Relaxed crystal structures

AcF3 (P63/m), relaxed in r2SCAN+rVV10:
{"group": "P6_3/m", "cell": {"a": 6.451, "c": 4.034}, "sites": [["Ac", "2c", "1/3", "2/3", 0.25], ["F", "6h", 0.4151, 0.0885, 0.25]]}

YAcF6 (Pmn21), relaxed in r2SCAN+rVV10:
{"group": "Pmn2_1", "cell": {"a": 7.245, "b": 6.824, "c": 4.398}, "sites": [["Ac", "2a", 0, 0.114, 0.05], ["Y", "2a", 0, 0.61, 0.441], ["F", "2a", 0, 0.291, 0.5679], ["F", "2a", 0, 0.7402, 0.9468], ["F", "4b", 0.1678, 0.9053, 0.4399], ["F", "4b", 0.1937, 0.4243, 0.1199]]}

LaAcF6 (Pmmn), relaxed in r2SCAN+rVV10:
{"group": "Pmmn", "origin": 2, "cell": {"a": 4.22, "b": 7.438, "c": 7.283}, "sites": [["La", "2a", 0.25, 0.25, 0.0849], ["Ac", "2b", 0.25, 0.75, 0.4148], ["F", "2a", 0.25, 0.25, 0.76], ["F", "2b", 0.25, 0.75, 0.7578], ["F", "4e", 0.25, 0.0845, 0.4163], ["F", "4e", 0.25, 0.5773, 0.083]]}

TlAcF6 (P21/m), relaxed in PBEsol:
{"group": "P2_1/m", "cell": {"a": 6.655, "b": 7.536, "c": 4.449, "beta": 95.33}, "sites": [["Ac", "2e", 0.349, 0.25, 0.0172], ["Tl", "2e", 0.8695, 0.25, 0.4151], ["F", "2e", 0.5459, 0.25, 0.5539], ["F", "2e", 0.9792, 0.25, 0.8898], ["F", "4f", 0.1509, 0.0828, 0.3992], ["F", "4f", 0.6745, 0.0715, 0.1107]]}

YAcF6 (P21/m), relaxed in r2SCAN+rVV10:
{"group": "P2_1/m", "cell": {"a": 6.842, "b": 7.276, "c": 4.387, "beta": 94.24}, "sites": [["Ac", "2e", 0.3517, 0.25, 0.0359], ["Y", "2e", 0.8684, 0.25, 0.4286], ["F", "2e", 0.5474, 0.25, 0.564], ["F", "2e", 0.9831, 0.25, 0.9229], ["F", "4f", 0.153, 0.0716, 0.4188], ["F", "4f", 0.6746, 0.0742, 0.1054]]}

LaAcF6 (P21/m), relaxed in PBEsol:
{"group": "P2_1/m", "cell": {"a": 7.075, "b": 7.412, "c": 4.484, "beta": 91.48}, "sites": [["Ac", "2e", 0.3576, 0.25, 0.0487], ["La", "2e", 0.8635, 0.25, 0.4397], ["F", "2e", 0.5244, 0.25, 0.558], ["F", "2e", 0.0032, 0.25, 0.9396], ["F", "4f", 0.161, 0.0706, 0.4197], ["F", "4f", 0.6673, 0.0725, 0.0913]]}

LaAcF6 (Pmma), relaxed in r2SCAN+rVV10:
{"group": "Pmma", "cell": {"a": 7.437, "b": 4.207, "c": 7.299}, "sites": [["La", "2e", 0.25, 0, 0.1661], ["Ac", "2f", 0.25, 0.5, 0.6676], ["F", "2e", 0.25, 0, 0.4917], ["F", "2f", 0.25, 0.5, 0.0076], ["F", "4i", 0.0787, 0, 0.8356], ["F", "4j", 0.0836, 0.5, 0.3312]]}

CeAcF6 (P21/m), relaxed in r2SCAN+rVV10:
{"group": "P2_1/m", "cell": {"a": 7.111, "b": 7.427, "c": 4.363, "beta": 92.37}, "sites": [["Ac", "2e", 0.3492, 0.25, 0.018], ["Ce", "2e", 0.8579, 0.25, 0.4464], ["F", "2e", 0.523, 0.25, 0.5322], ["F", "2e", 0.9959, 0.25, 0.9509], ["F", "4f", 0.1629, 0.0761, 0.4495], ["F", "4f", 0.6694, 0.0785, 0.0596]]}
